Relaxed structures from a DFT study of interstitial Cu at the Lomer edge dislocation in Si (Fd-3m)

They can include metastable forms and reference structures, such as a clean host or a free molecule. Learned potentials proposed many of the starting structures, and made any amorphous part.

The defect in the dipole's cell (CuSi560, charge -1), relaxed in r2SCAN:
561
Lattice="19.118 -19.3038 -1.9265 19.1181 19.3038 1.9234 0 0 15.3992" pbc="T T T"
Si 19.201 -17.247 -0.001
Si 21.218 -15.865 -0.001
Si 17.393 -15.838 -0.002
Si 15.893 -11.683 0.001
Si 19.631 -11.738 -0.001
Si 23.473 -11.731 -0.002
Si 12.125 -11.56 0.001
Si 25.453 -10.366 -0.002
Si 10.194 -10.294 0.001
Si 14.049 -10.296 0.001
Si 17.783 -10.32 0.001
Si 21.555 -10.344 -0.001
Si 8.276 -6.472 0.001
Si 12.118 -6.471 0.001
Si 15.829 -6.309 0
Si 19.535 -6.193 0
Si 23.401 -6.164 0
Si 27.357 -6.025 0.004
Si 31.272 -6.028 0.002
Si 10.197 -5.238 0.001
Si 6.493 -5.022 0.001
Si 13.901 -5.022 0
Si 17.582 -4.814 0
Si 21.398 -4.802 0
Si 25.294 -4.738 0.001
Si 33.338 -4.74 -0.001
Si 29.314 -4.546 0.025
Si 9.007 -1.243 0
Si 11.39 -1.243 0.001
Si 5.414 -0.764 0.001
Si 14.982 -0.763 0
Si 1.543 -0.707 0.001
Si 18.85 -0.707 -0.001
Si 22.72 -0.669 0.004
Si 35.906 -0.665 -0.001
Si 26.642 -0.54 0
Si 31.972 -0.545 -0.001
Si 18.855 -18.591 1.925
Si 17.582 -14.484 1.925
Si 21.398 -14.494 1.924
Si 19.534 -13.105 1.925
Si 23.399 -13.133 1.924
Si 15.823 -12.998 1.925
Si 10.196 -9.012 1.926
Si 14.051 -9.01 1.925
Si 17.786 -8.983 1.925
Si 21.556 -8.953 1.924
Si 25.454 -8.931 1.922
Si 29.315 -8.922 1.923
Si 8.263 -7.747 1.926
Si 12.128 -7.747 1.926
Si 15.895 -7.623 1.925
Si 19.631 -7.561 1.925
Si 23.475 -7.567 1.924
Si 27.38 -7.48 1.922
Si 10.198 -3.991 1.926
Si 6.587 -3.721 1.926
Si 13.809 -3.72 1.925
Si 17.393 -3.457 1.925
Si 21.215 -3.432 1.925
Si 25.152 -3.342 1.928
Si 33.48 -3.343 1.922
Si 8.509 -2.477 1.925
Si 11.887 -2.477 1.926
Si 4.991 -2.097 1.926
Si 15.406 -2.096 1.926
Si 19.202 -2.05 1.923
Si 23.058 -2.021 1.932
Si 35.578 -2.019 1.926
Si 27.028 -1.88 1.922
Si 31.594 -1.89 1.925
Si 7.943 1.897 1.925
Si 12.45 1.897 1.925
Si 3.942 2.024 1.926
Si 16.445 2.026 1.925
Si 20.296 2.059 1.923
Si 24.063 2.129 1.907
Si 34.53 2.104 1.922
Si 27.617 2.456 1.919
Si 30.989 2.46 1.925
Si 10.197 3.113 1.925
Si 6.048 3.345 1.925
Si 14.343 3.347 1.925
Si 18.286 3.441 1.923
Si 22.091 3.481 1.919
Si 25.698 3.713 1.926
Si 32.915 3.709 1.928
Si 29.302 3.978 1.931
Si 8.261 7.487 1.925
Si 12.131 7.487 1.924
Si 16.036 7.571 1.923
Si 19.872 7.57 1.923
Si 23.611 7.622 1.925
Si 27.38 7.745 1.925
Si 10.197 8.932 1.925
Si 14.06 8.935 1.922
Si 17.951 8.962 1.924
Si 21.722 8.985 1.925
Si 25.456 9.009 1.925
Si 23.683 12.995 1.924
Si 16.111 13.139 1.925
Si 19.977 13.11 1.925
Si 18.114 14.5 1.925
Si 21.93 14.488 1.925
Si 29.336 -3.057 1.998
Si 21.218 -15.865 3.85
Si 15.893 -11.683 3.849
Si 19.632 -11.738 3.849
Si 23.474 -11.73 3.849
Si 12.125 -11.56 3.85
Si 25.454 -10.364 3.849
Si 14.049 -10.296 3.85
Si 17.783 -10.32 3.85
Si 21.555 -10.343 3.849
Si 19.538 -6.192 3.849
Si 23.404 -6.166 3.849
Si 31.288 -6.061 3.848
Si 27.362 -6.046 3.849
Si 17.584 -4.814 3.85
Si 21.403 -4.803 3.849
Si 25.297 -4.74 3.849
Si 33.342 -4.741 3.848
Si 29.337 -4.607 3.849
Si 14.979 -0.763 3.85
Si 22.687 -0.677 3.85
Si 35.915 -0.666 3.848
Si 26.517 -0.526 3.849
Si 31.989 -0.547 3.848
Si 16.783 0.675 3.85
Si 20.646 0.721 3.85
Si 24.425 0.833 3.85
Si 34.115 0.776 3.848
Si 28.094 1.203 3.849
Si 30.495 1.207 3.85
Si 10.196 4.576 3.85
Si 18.108 4.809 3.85
Si 25.606 5.018 3.849
Si 33.012 5.016 3.849
Si 29.308 5.232 3.849
Si 12.157 6.041 3.85
Si 19.966 6.207 3.85
Si 23.677 6.308 3.849
Si 27.388 6.469 3.849
Si 31.229 6.467 3.849
Si 21.724 10.321 3.849
Si 25.457 10.293 3.849
Si 14.06 10.369 3.845
Si 17.954 10.352 3.85
Si 16.037 11.737 3.85
Si 19.879 11.743 3.85
Si 23.614 11.682 3.849
Si 12.139 11.817 3.844
Si 22.122 15.845 3.85
Si 20.314 17.253 3.849
Si 19.201 -17.247 3.85
Si 17.393 -15.838 3.851
Si 10.194 -10.294 3.85
Si 8.276 -6.472 3.851
Si 12.118 -6.471 3.85
Si 15.83 -6.308 3.85
Si 10.197 -5.238 3.851
Si 6.494 -5.022 3.851
Si 13.902 -5.022 3.85
Cu 28.765 -1.412 3.861
Si 9.007 -1.244 3.85
Si 11.389 -1.243 3.851
Si 5.416 -0.764 3.851
Si 1.546 -0.707 3.851
Si 18.844 -0.707 3.85
Si 7.55 0.547 3.851
Si 12.845 0.548 3.85
Si 3.609 0.67 3.851
Si 6.174 4.744 3.85
Si 14.217 4.744 3.85
Si 21.913 4.827 3.85
Si 8.236 6.039 3.85
Si 16.109 6.171 3.85
Si 18.299 15.87 3.85
Si 29.338 -3.059 5.701
Si 18.852 -18.592 5.775
Si 17.583 -14.483 5.775
Si 21.398 -14.494 5.774
Si 19.534 -13.104 5.775
Si 23.399 -13.133 5.774
Si 15.822 -12.998 5.773
Si 10.195 -9.013 5.775
Si 14.051 -9.011 5.775
Si 17.786 -8.983 5.774
Si 21.557 -8.953 5.774
Si 25.454 -8.93 5.775
Si 29.315 -8.921 5.774
Si 8.264 -7.747 5.776
Si 12.127 -7.747 5.775
Si 15.895 -7.623 5.775
Si 19.631 -7.561 5.774
Si 23.476 -7.567 5.774
Si 27.38 -7.48 5.775
Si 10.198 -3.992 5.776
Si 6.587 -3.721 5.776
Si 13.81 -3.72 5.776
Si 17.393 -3.457 5.774
Si 21.216 -3.432 5.774
Si 25.153 -3.341 5.769
Si 33.481 -3.344 5.776
Si 8.509 -2.477 5.775
Si 11.887 -2.477 5.776
Si 4.991 -2.097 5.776
Si 15.406 -2.096 5.774
Si 19.202 -2.051 5.777
Si 23.059 -2.022 5.767
Si 35.579 -2.019 5.771
Si 27.029 -1.879 5.777
Si 31.595 -1.891 5.773
Si 7.943 1.897 5.776
Si 12.45 1.897 5.776
Si 3.942 2.024 5.776
Si 16.445 2.026 5.776
Si 20.296 2.059 5.778
Si 24.063 2.13 5.793
Si 34.53 2.104 5.774
Si 27.617 2.456 5.778
Si 30.989 2.46 5.774
Si 10.197 3.114 5.776
Si 6.048 3.345 5.775
Si 14.343 3.347 5.776
Si 18.286 3.441 5.778
Si 22.091 3.482 5.782
Si 25.698 3.713 5.773
Si 32.915 3.709 5.77
Si 29.302 3.978 5.769
Si 8.261 7.487 5.775
Si 12.131 7.487 5.776
Si 16.034 7.573 5.776
Si 19.872 7.57 5.776
Si 23.611 7.622 5.774
Si 27.38 7.745 5.774
Si 10.197 8.932 5.775
Si 14.058 8.939 5.775
Si 17.951 8.963 5.776
Si 21.722 8.985 5.774
Si 25.456 9.009 5.774
Si 23.684 12.995 5.774
Si 16.114 13.138 5.775
Si 19.979 13.11 5.775
Si 18.115 14.499 5.775
Si 21.931 14.489 5.775
Si 19.201 -17.247 7.7
Si 21.218 -15.865 7.699
Si 17.393 -15.839 7.701
Si 15.892 -11.683 7.698
Si 19.632 -11.737 7.699
Si 23.473 -11.73 7.699
Si 12.124 -11.562 7.698
Si 25.453 -10.366 7.7
Si 10.194 -10.294 7.7
Si 14.048 -10.297 7.699
Si 17.783 -10.321 7.699
Si 21.555 -10.343 7.699
Si 8.276 -6.473 7.701
Si 12.118 -6.472 7.7
Si 15.829 -6.31 7.7
Si 19.535 -6.193 7.699
Si 23.402 -6.164 7.697
Si 27.357 -6.025 7.694
Si 31.272 -6.028 7.696
Si 10.197 -5.238 7.7
Si 6.493 -5.023 7.701
Si 13.901 -5.022 7.7
Si 17.582 -4.815 7.699
Si 21.398 -4.802 7.698
Si 25.294 -4.738 7.696
Si 33.338 -4.74 7.699
Si 29.313 -4.545 7.674
Si 9.007 -1.243 7.7
Si 11.39 -1.243 7.701
Si 5.415 -0.764 7.701
Si 14.982 -0.762 7.699
Si 1.544 -0.707 7.701
Si 18.85 -0.707 7.7
Si 22.72 -0.669 7.695
Si 35.907 -0.665 7.698
Si 26.642 -0.54 7.699
Si 31.972 -0.545 7.699
Si 7.55 0.547 7.701
Si 12.846 0.547 7.7
Si 3.607 0.67 7.701
Si 16.787 0.676 7.701
Si 20.659 0.714 7.699
Si 24.511 0.786 7.704
Si 34.103 0.773 7.699
Si 28.117 1.233 7.705
Si 30.5 1.233 7.703
Si 10.196 4.576 7.701
Si 6.174 4.744 7.7
Si 14.217 4.745 7.701
Si 18.106 4.812 7.702
Si 21.911 4.829 7.707
Si 25.606 5.019 7.697
Si 33.012 5.016 7.695
Si 29.308 5.229 7.694
Si 8.236 6.04 7.701
Si 12.157 6.041 7.701
Si 16.108 6.173 7.702
Si 19.965 6.208 7.704
Si 23.677 6.308 7.698
Si 27.389 6.468 7.698
Si 31.229 6.465 7.696
Si 21.724 10.321 7.7
Si 25.458 10.294 7.699
Si 14.06 10.37 7.705
Si 17.952 10.353 7.701
Si 16.036 11.739 7.701
Si 19.879 11.743 7.7
Si 23.614 11.682 7.699
Si 12.139 11.817 7.706
Si 22.123 15.845 7.7
Si 18.3 15.87 7.7
Si 20.315 17.253 7.7
Si 18.85 -18.592 9.624
Si 17.583 -14.482 9.624
Si 21.398 -14.494 9.624
Si 19.534 -13.104 9.624
Si 23.399 -13.133 9.624
Si 15.825 -12.995 9.625
Si 10.195 -9.014 9.626
Si 14.05 -9.013 9.625
Si 17.784 -8.984 9.625
Si 21.556 -8.952 9.624
Si 25.455 -8.928 9.623
Si 29.314 -8.917 9.623
Si 8.264 -7.748 9.626
Si 12.127 -7.748 9.625
Si 15.894 -7.624 9.625
Si 19.63 -7.562 9.624
Si 23.474 -7.565 9.622
Si 27.38 -7.471 9.619
Si 10.197 -3.992 9.625
Si 6.586 -3.72 9.626
Si 13.81 -3.72 9.625
Si 17.394 -3.458 9.624
Si 21.218 -3.432 9.623
Si 25.164 -3.341 9.62
Si 33.462 -3.34 9.623
Si 29.31 -3.104 9.619
Si 8.509 -2.477 9.625
Si 11.886 -2.477 9.626
Si 4.989 -2.098 9.626
Si 15.407 -2.097 9.624
Si 19.203 -2.051 9.625
Si 23.061 -2.02 9.622
Si 35.569 -2.019 9.623
Si 27.056 -1.893 9.619
Si 31.567 -1.893 9.622
Si 7.943 1.897 9.626
Si 12.452 1.897 9.626
Si 3.942 2.024 9.626
Si 16.447 2.027 9.626
Si 20.302 2.057 9.623
Si 24.084 2.11 9.628
Si 34.526 2.103 9.624
Si 27.619 2.475 9.624
Si 30.998 2.473 9.624
Si 10.198 3.113 9.626
Si 6.048 3.345 9.625
Si 14.344 3.347 9.627
Si 18.29 3.44 9.625
Si 22.105 3.471 9.63
Si 25.695 3.719 9.624
Si 32.921 3.718 9.623
Si 29.309 3.988 9.623
Si 8.261 7.487 9.626
Si 12.131 7.487 9.627
Si 16.035 7.572 9.628
Si 19.87 7.573 9.627
Si 23.612 7.622 9.624
Si 27.38 7.744 9.623
Si 10.197 8.932 9.626
Si 14.059 8.936 9.629
Si 17.949 8.964 9.627
Si 21.722 8.985 9.624
Si 25.456 9.008 9.624
Si 23.683 12.994 9.624
Si 16.11 13.14 9.626
Si 19.977 13.11 9.625
Si 18.114 14.5 9.625
Si 21.93 14.488 9.625
Si 19.201 -17.248 11.549
Si 21.218 -15.865 11.549
Si 17.393 -15.839 11.547
Si 19.632 -11.737 11.549
Si 23.474 -11.729 11.548
Si 25.454 -10.364 11.549
Si 21.555 -10.343 11.548
Si 12.118 -6.472 11.55
Si 15.829 -6.31 11.55
Si 19.535 -6.193 11.549
Si 23.4 -6.164 11.548
Si 27.353 -6.03 11.548
Si 31.272 -6.031 11.549
Si 13.901 -5.022 11.55
Si 17.582 -4.815 11.549
Si 21.398 -4.803 11.549
Si 25.291 -4.736 11.548
Si 33.335 -4.737 11.549
Si 29.312 -4.565 11.549
Si 9.007 -1.243 11.55
Si 14.982 -0.763 11.549
Si 18.85 -0.707 11.549
Si 22.719 -0.669 11.549
Si 35.905 -0.666 11.548
Si 26.655 -0.546 11.549
Si 31.962 -0.544 11.549
Si 16.787 0.675 11.55
Si 20.658 0.715 11.549
Si 24.519 0.773 11.55
Si 34.098 0.769 11.548
Si 28.117 1.24 11.548
Si 30.5 1.241 11.549
Si 21.913 4.828 11.55
Si 25.605 5.022 11.549
Si 33.015 5.021 11.549
Si 29.31 5.235 11.549
Si 23.677 6.31 11.549
Si 27.389 6.47 11.549
Si 31.231 6.469 11.548
Si 21.724 10.321 11.549
Si 25.458 10.292 11.549
Si 19.878 11.743 11.55
Si 23.614 11.681 11.549
Si 12.133 11.83 11.547
Si 22.119 15.845 11.55
Si 18.293 15.87 11.55
Si 20.31 17.252 11.549
Si 15.893 -11.683 11.551
Si 12.124 -11.562 11.552
Si 10.194 -10.294 11.551
Si 14.048 -10.297 11.551
Si 17.783 -10.32 11.55
Si 8.275 -6.472 11.551
Si 10.196 -5.238 11.55
Si 6.493 -5.022 11.55
Si 11.389 -1.243 11.551
Si 5.414 -0.764 11.551
Si 1.542 -0.708 11.551
Si 7.549 0.546 11.55
Si 12.847 0.547 11.55
Si 3.607 0.67 11.551
Si 10.197 4.575 11.551
Si 6.174 4.744 11.55
Si 14.217 4.746 11.551
Si 18.108 4.809 11.55
Si 8.236 6.04 11.551
Si 12.157 6.042 11.551
Si 16.111 6.17 11.551
Si 19.966 6.207 11.55
Si 14.055 10.374 11.551
Si 17.951 10.354 11.551
Si 16.035 11.739 11.551
Si 18.851 -18.592 13.474
Si 17.582 -14.483 13.473
Si 21.398 -14.494 13.473
Si 19.534 -13.104 13.473
Si 23.399 -13.133 13.473
Si 15.822 -12.998 13.477
Si 10.195 -9.013 13.476
Si 14.051 -9.011 13.475
Si 17.785 -8.983 13.475
Si 21.556 -8.952 13.474
Si 25.455 -8.927 13.474
Si 29.314 -8.917 13.474
Si 8.263 -7.748 13.476
Si 12.127 -7.747 13.475
Si 15.895 -7.623 13.475
Si 19.63 -7.561 13.474
Si 23.474 -7.565 13.474
Si 27.38 -7.471 13.478
Si 10.197 -3.992 13.475
Si 6.586 -3.72 13.475
Si 13.81 -3.72 13.475
Si 17.394 -3.458 13.474
Si 21.218 -3.432 13.474
Si 25.164 -3.34 13.476
Si 33.462 -3.34 13.475
Si 29.31 -3.105 13.479
Si 8.508 -2.477 13.475
Si 11.886 -2.477 13.475
Si 4.989 -2.098 13.476
Si 15.407 -2.096 13.474
Si 19.202 -2.051 13.474
Si 23.06 -2.019 13.475
Si 35.569 -2.019 13.473
Si 27.056 -1.893 13.479
Si 31.566 -1.894 13.475
Si 7.943 1.897 13.475
Si 12.452 1.897 13.475
Si 3.942 2.024 13.475
Si 16.447 2.027 13.474
Si 20.302 2.057 13.475
Si 24.085 2.11 13.471
Si 34.526 2.103 13.472
Si 27.619 2.474 13.472
Si 30.998 2.473 13.474
Si 10.198 3.112 13.475
Si 6.048 3.345 13.475
Si 14.345 3.347 13.474
Si 18.291 3.439 13.475
Si 22.105 3.471 13.47
Si 25.696 3.719 13.474
Si 32.921 3.718 13.474
Si 29.309 3.988 13.475
Si 8.262 7.489 13.475
Si 12.13 7.489 13.475
Si 16.034 7.572 13.474
Si 19.87 7.573 13.473
Si 23.612 7.622 13.475
Si 27.38 7.744 13.475
Si 10.197 8.936 13.475
Si 14.059 8.937 13.474
Si 17.949 8.963 13.474
Si 21.722 8.985 13.474
Si 25.456 9.008 13.475
Si 23.682 12.995 13.474
Si 16.108 13.141 13.475
Si 19.976 13.111 13.475
Si 18.112 14.5 13.475
Si 21.929 14.488 13.474
Si 7.549 0.546 15.4
Si 12.847 0.547 15.4
Si 3.607 0.67 15.4
Si 16.786 0.676 15.398
Si 20.659 0.714 15.399
Si 24.511 0.785 15.395
Si 34.103 0.773 15.396
Si 28.118 1.232 15.391
Si 30.5 1.232 15.396
Si 10.197 4.575 15.399
Si 6.174 4.744 15.399
Si 14.217 4.745 15.399
Si 18.107 4.81 15.398
Si 21.911 4.829 15.393
Si 25.607 5.018 15.401
Si 33.012 5.016 15.402
Si 29.308 5.228 15.404
Si 8.236 6.04 15.399
Si 12.157 6.041 15.399
Si 16.11 6.171 15.398
Si 19.965 6.207 15.396
Si 23.677 6.308 15.4
Si 27.39 6.468 15.401
Si 31.229 6.465 15.401
Si 21.723 10.321 15.399
Si 25.457 10.293 15.399
Si 14.056 10.373 15.398
Si 17.951 10.353 15.399
Si 16.035 11.738 15.4
Si 19.878 11.743 15.399
Si 23.614 11.681 15.399
Si 12.134 11.829 15.403
Si 22.119 15.845 15.399
Si 18.293 15.871 15.4
Si 20.31 17.252 15.399
